Relaxed point defects in Fe5Ga (C2/m)

Each is one defect in a periodic cell, named by the atoms that it adds and removes. Nearby atoms may have rearranged, and its site needn't be the most stable one. Unless it was free, the lattice is the bulk crystal's, which may come from another functional.

One Fe vacancy (Fe74Ga15, net moment 186.4 μB), relaxed in r2SCAN:
89
Lattice="-1.5086 -6.1167 8.1893 -1.5086 6.1167 8.1893 -8.4814 0 -12.2846" pbc="T T T"
Fe -8.455 0 -12.245
Fe -8.496 0 -8.156
Fe -7.056 0 -6.175
Ga -4.256 0 -6.165
Ga -8.545 -2.044 -6.14
Ga -8.545 2.044 -6.14
Fe -8.556 -4.055 -4.18
Fe -8.567 0 -4.155
Fe -8.556 4.055 -4.18
Fe -9.989 -2.042 -4.094
Fe -5.696 0 -4.101
Fe -9.989 2.042 -4.094
Fe -7.118 -2.038 -4.041
Fe -2.821 0 -4.041
Fe -7.118 2.038 -4.041
Fe -9.879 -4.205 -2.071
Ga -7.198 -4.178 -2.05
Fe -5.676 -2.055 -2.063
Fe -9.953 0 -2.062
Ga -7.156 0 -2.051
Fe -5.676 2.055 -2.063
Fe -9.879 4.205 -2.071
Ga -7.198 4.178 -2.05
Fe -8.625 -2.081 -2.031
Fe -4.343 0 -2.037
Fe -8.625 2.081 -2.031
Fe -7.166 -2.037 -0.056
Fe -2.881 0 -0.071
Fe -7.166 2.037 -0.056
Fe -5.743 -4.095 0.039
Fe -8.591 -4.046 0.029
Fe -4.31 -2.047 -0.005
Fe -8.597 0 0.003
Fe -4.31 2.047 -0.005
Fe -8.591 4.046 0.029
Fe -5.743 4.095 0.039
Fe -10.02 -2.038 0.057
Fe -5.731 0 0.057
Fe -10.02 2.038 0.057
Fe -4.27 -4.08 2.029
Fe -8.557 -2.037 2.033
Fe -4.267 0 2.029
Ga -1.505 0 2.043
Fe -8.557 2.037 2.033
Fe -4.27 4.08 2.029
Fe -7.232 -4.077 2.064
Ga -5.755 -2.038 2.057
Fe -2.946 -2.044 2.056
Ga -10.04 0 2.065
Fe -7.241 0 2.069
Ga -5.755 2.038 2.057
Fe -2.946 2.044 2.056
Fe -7.232 4.077 2.064
Fe -5.78 -4.075 4.04
Fe -1.467 -2.03 4.02
Fe -5.775 0 4.033
Fe -1.467 2.03 4.02
Fe -5.78 4.075 4.04
Fe -2.902 -4.077 4.084
Fe -7.218 -2.028 4.11
Fe -4.328 -2.04 4.15
Fe -2.907 0 4.099
Fe -7.218 2.028 4.11
Fe -4.328 2.04 4.15
Fe -2.902 4.077 4.084
Fe -8.677 0 4.23
Ga -4.353 -4.082 6.141
Fe -2.864 -2.042 6.12
Fe -7.112 0 6.128
Ga -4.349 0 6.144
Fe -2.864 2.042 6.12
Ga -4.353 4.082 6.141
Fe -1.547 -4.083 6.154
Fe -5.832 -2.042 6.157
Fe -1.538 0 6.153
Fe -5.832 2.042 6.157
Fe -1.547 4.083 6.154
Fe -8.747 0 8.042
Fe -4.375 -2.042 8.137
Fe -4.375 2.042 8.137
Fe -5.792 0 8.196
Fe -2.926 0 8.244
Fe -2.926 -4.086 8.252
Fe -2.926 4.086 8.252
Ga -2.936 -2.069 10.237
Ga -2.936 2.069 10.237
Fe -4.435 0 10.252
Fe -2.982 0 12.227
Fe -4.375 0 14.32

One Ga vacancy (Fe75Ga14, net moment 190 μB), relaxed in r2SCAN:
89
Lattice="-1.5086 -6.1167 8.1893 -1.5086 6.1167 8.1893 -8.4814 0 -12.2846" pbc="T T T"
Fe -8.525 -0.017 -8.131
Fe -7.035 0.02 -6.157
Ga -8.531 2.052 -6.162
Ga -8.518 -2.02 -6.143
Fe -8.552 0.018 -4.155
Fe -8.58 -4.064 -4.113
Fe -9.983 -1.986 -4.124
Fe -5.684 0.014 -4.086
Fe -9.978 2.053 -4.098
Fe -8.562 4.094 -4.149
Fe -7.117 -2.032 -4.019
Fe -2.806 0.008 -4.04
Fe -7.113 2.056 -4.036
Fe -5.639 -2.017 -2.056
Fe -9.947 -0.025 -2.064
Fe -5.659 2.054 -2.06
Fe -9.973 4.133 -2.057
Fe -8.694 -5.98 -2.031
Ga -7.075 -4.06 -2.044
Fe -8.693 -2.141 -2.026
Ga -7.157 -0.011 -2.044
Fe -4.316 0.015 -2.023
Fe -8.624 2.058 -2.032
Ga -7.16 4.122 -2.049
Fe -8.628 -4.071 -0.063
Fe -7.171 -2.034 -0.06
Fe -7.172 2.052 -0.052
Fe -4.274 -2.016 0.005
Fe -8.592 0.012 0.005
Fe -2.831 0.026 -0.016
Fe -4.298 2.049 -0.005
Fe -8.589 4.094 -0.003
Fe -5.718 4.093 0.049
Fe -5.702 -4.064 0.068
Fe -10.021 -1.999 0.083
Fe -5.719 0.009 0.054
Fe -10.011 2.052 0.058
Ga -5.741 -6.099 2.044
Fe -4.24 -4.065 2.033
Fe -8.551 -2.03 2.038
Ga -5.741 -2.036 2.047
Fe -4.272 0.007 2.038
Fe -1.404 0.082 2.049
Fe -8.563 2.047 2.04
Ga -5.744 2.054 2.045
Fe -4.263 4.092 2.029
Fe -7.232 -4.064 2.051
Fe -2.894 -2.003 2.058
Ga -10.044 0.004 2.059
Fe -7.23 0.01 2.072
Fe -2.956 2.039 2.052
Fe -7.232 4.093 2.065
Fe -1.405 2.043 3.943
Fe -5.764 -4.064 4.037
Fe -1.472 -2.031 4.048
Fe -5.768 0.011 4.042
Fe -5.765 4.091 4.035
Fe -2.893 -4.067 4.101
Fe -7.192 -2.026 4.104
Fe -4.314 -2.025 4.146
Fe -2.865 0.02 4.06
Fe -4.314 2.049 4.149
Fe -7.187 2.054 4.088
Fe -2.879 4.077 4.073
Fe -8.626 0.021 4.167
Fe -2.863 -2.027 6.127
Fe -7.149 0.007 6.131
Ga -4.331 0.014 6.121
Fe -2.853 2.052 6.117
Ga -4.342 4.09 6.127
Ga -4.33 -4.067 6.166
Fe -1.528 -4.064 6.178
Fe -5.821 -2.027 6.158
Fe -1.537 0.016 6.155
Fe -5.823 2.05 6.156
Fe -1.539 4.084 6.151
Fe -8.679 0.022 8.127
Fe -4.363 2.051 8.131
Fe -4.351 -2.044 8.153
Fe -5.78 0.004 8.189
Fe -2.928 0.016 8.24
Fe -2.931 4.089 8.237
Fe -1.522 6.1 8.186
Fe -2.85 -4.065 8.34
Ga -2.896 -2.119 10.237
Ga -2.943 2.043 10.24
Fe -4.423 -0.004 10.251
Fe -2.98 0.014 12.234
Fe -4.37 0.011 14.316
